Relaxed point defects in YHfN2 (R-3m)

Each is one defect in a periodic cell, named by the atoms that it adds and removes. Nearby atoms may have rearranged, and its site needn't be the most stable one. Unless it was free, the lattice is the bulk crystal's, which may come from another functional.

Au in place of one Y atom (AuHf16N32Y15), relaxed in PBEsol:
64
Lattice="6.5504 -3.7819 -5.4342 0 7.5637 -5.4342 6.5504 3.7819 5.4342" pbc="T T T"
N 6.525 1.83 -9.297
N 4.847 4.736 -9.297
N 8.234 4.754 -9.269
Hf 4.921 2.841 -8.151
Hf 8.164 2.836 -8.153
Hf 6.538 5.652 -8.153
N 6.549 3.781 -6.918
Y 4.937 -0.997 -5.429
Y 8.182 -0.952 -5.433
Y 3.274 1.89 -5.434
Y 6.545 1.883 -5.429
Y 9.828 1.899 -5.432
Y 4.903 4.726 -5.429
Y 8.197 4.732 -5.433
Y 1.605 4.774 -5.429
Y 11.49 4.781 -5.43
Y 3.267 7.561 -5.433
Y 6.558 7.562 -5.432
Y 9.886 7.56 -5.43
N 3.281 -0.003 -3.953
N 6.551 -0.028 -3.95
N 9.815 -0.003 -3.959
N 1.638 2.843 -3.953
N 11.457 2.848 -3.958
N 3.252 5.687 -3.95
N 4.905 8.502 -3.959
N 8.195 8.498 -3.958
N 4.912 2.836 -3.942
N 8.186 2.839 -3.943
N 6.552 5.67 -3.943
N 9.842 5.683 -3.946
Hf 4.909 0.938 -2.718
Hf 8.192 0.936 -2.712
Hf 3.266 3.782 -2.718
Hf 6.551 3.782 -2.715
Hf 9.837 3.781 -2.715
Hf 13.095 3.785 -2.715
Hf 4.906 6.627 -2.712
Hf 8.193 6.628 -2.715
Hf 9.825 9.448 -2.715
N 4.908 -0.942 -1.475
N 8.194 -0.939 -1.476
N 3.253 1.878 -1.482
N 6.552 1.891 -1.489
N 9.846 1.877 -1.482
N 1.638 4.721 -1.475
N 4.914 4.729 -1.489
N 8.185 4.726 -1.486
N 11.458 4.71 -1.468
N 3.284 7.566 -1.476
N 6.548 7.588 -1.482
N 9.808 7.568 -1.468
Au 0.358 0.202 -0.049
Y 4.91 2.835 -0.004
Y 8.196 2.828 0.001
Y 6.547 5.684 0.001
N 6.552 3.783 1.49
Hf 3.28 1.893 2.719
Hf 6.541 1.902 2.72
Hf 4.917 4.713 2.72
Hf 8.175 4.72 2.716
N 4.857 2.804 3.875
N 8.222 2.78 3.857
N 6.518 5.73 3.857

Au in place of one Hf atom (AuHf15N32Y16), relaxed in PBEsol:
64
Lattice="6.5504 -3.7819 -5.4342 0 7.5637 -5.4342 6.5504 3.7819 5.4342" pbc="T T T"
Y 6.55 3.782 -10.864
N 6.55 1.891 -9.376
N 4.913 4.727 -9.376
N 8.187 4.727 -9.379
Hf 4.918 2.839 -8.137
Hf 8.184 2.83 -8.141
Hf 6.543 5.672 -8.14
N 6.553 3.783 -6.895
Y 8.198 4.733 -5.45
Y 4.909 -0.944 -5.423
Y 8.189 -0.943 -5.428
Y 3.284 1.896 -5.421
Y 6.546 1.91 -5.384
Y 1.637 4.724 -5.423
Y 4.927 4.714 -5.384
Y 3.278 7.563 -5.428
N 4.762 2.749 -3.967
N 8.342 2.698 -4.021
N 6.507 5.874 -4.02
N 3.261 -0.016 -3.943
N 6.549 0.008 -3.939
N 9.835 -0.017 -3.941
N 1.616 2.832 -3.943
N 11.475 2.838 -3.938
N 3.281 5.667 -3.939
N 9.815 5.667 -3.938
N 4.903 8.526 -3.941
N 8.195 8.518 -3.938
Au 6.882 3.971 -3.035
Hf 3.276 -1.884 -2.711
Hf 4.924 0.979 -2.704
Hf 8.162 0.956 -2.701
Hf 0.006 3.779 -2.711
Hf 3.31 3.775 -2.704
Hf 9.818 3.78 -2.703
Hf 4.909 6.591 -2.701
Hf 8.182 6.613 -2.703
N 4.905 -0.968 -1.474
N 8.194 -0.958 -1.48
N 3.272 1.889 -1.477
N 9.817 1.898 -1.484
N 1.614 4.732 -1.475
N 11.476 4.726 -1.48
N 3.267 7.576 -1.48
N 6.552 7.553 -1.484
N 9.831 7.575 -1.48
N 6.529 1.742 -1.419
N 4.773 4.784 -1.419
N 8.32 4.804 -1.358
Y 6.548 0.008 0.003
Y 9.827 0.004 0.007
Y 4.93 2.847 -0.049
Y 8.166 2.846 -0.037
Y 6.547 5.649 -0.037
Y 3.281 5.667 0.002
Y 4.917 8.508 0.007
N 6.549 3.781 1.47
Hf 3.284 1.896 2.709
Hf 6.547 1.894 2.711
Hf 4.914 4.723 2.711
Hf 8.186 4.726 2.71
N 4.914 2.837 3.951
N 8.187 2.836 3.954
N 6.55 5.672 3.954

Au in place of one N atom (AuHf16N31Y16), relaxed in PBEsol:
64
Lattice="6.5504 -3.7819 -5.4342 0 7.5637 -5.4342 6.5504 3.7819 5.4342" pbc="T T T"
Y 6.55 3.782 -10.829
N 6.55 1.86 -9.41
N 4.886 4.743 -9.41
N 8.215 4.743 -9.41
Hf 6.55 0.024 -8.153
Hf 3.296 5.661 -8.153
Hf 9.805 5.661 -8.153
Au 6.55 3.782 -6.85
Y 3.293 1.901 -5.448
Y 9.807 1.901 -5.448
Y 6.55 7.543 -5.448
Y 6.55 1.74 -5.3
Y 4.782 4.803 -5.3
Y 8.318 4.803 -5.3
N 6.55 0.016 -3.956
N 3.289 5.665 -3.956
N 9.812 5.665 -3.956
N 3.259 0.007 -3.949
N 9.842 0.007 -3.949
N 1.636 2.819 -3.949
N 4.908 2.834 -3.924
N 8.193 2.834 -3.924
N 11.465 2.819 -3.949
N 6.55 5.679 -3.924
N 4.927 8.519 -3.949
N 8.174 8.519 -3.949
Hf 6.55 -1.694 -2.829
Hf 1.808 6.52 -2.829
Hf 11.293 6.52 -2.829
Hf 4.883 0.963 -2.702
Hf 8.218 0.963 -2.702
Hf 3.275 3.748 -2.702
Hf 9.826 3.748 -2.702
Hf 6.55 3.782 -2.716
Hf 4.942 6.635 -2.702
Hf 8.158 6.635 -2.702
N 4.897 -0.917 -1.498
N 8.203 -0.917 -1.498
N 3.271 1.888 -1.484
N 6.55 1.899 -1.47
N 9.83 1.888 -1.484
N 1.654 4.7 -1.498
N 4.92 4.723 -1.47
N 8.181 4.723 -1.47
N 11.447 4.7 -1.498
N 3.307 7.563 -1.498
N 6.55 7.569 -1.484
N 9.794 7.563 -1.498
Y 3.276 0.021 -0.024
Y 9.824 0.021 -0.024
Y 1.656 2.827 -0.024
Y 4.913 2.837 0.006
Y 8.188 2.837 0.006
Y 11.445 2.827 -0.024
Y 6.55 5.672 0.006
Y 4.93 8.498 -0.024
Y 8.171 8.498 -0.024
N 6.55 3.782 1.483
Hf 6.55 1.897 2.716
Hf 4.918 4.724 2.716
Hf 8.182 4.724 2.716
N 4.924 2.843 3.936
N 8.177 2.843 3.936
N 6.55 5.66 3.936
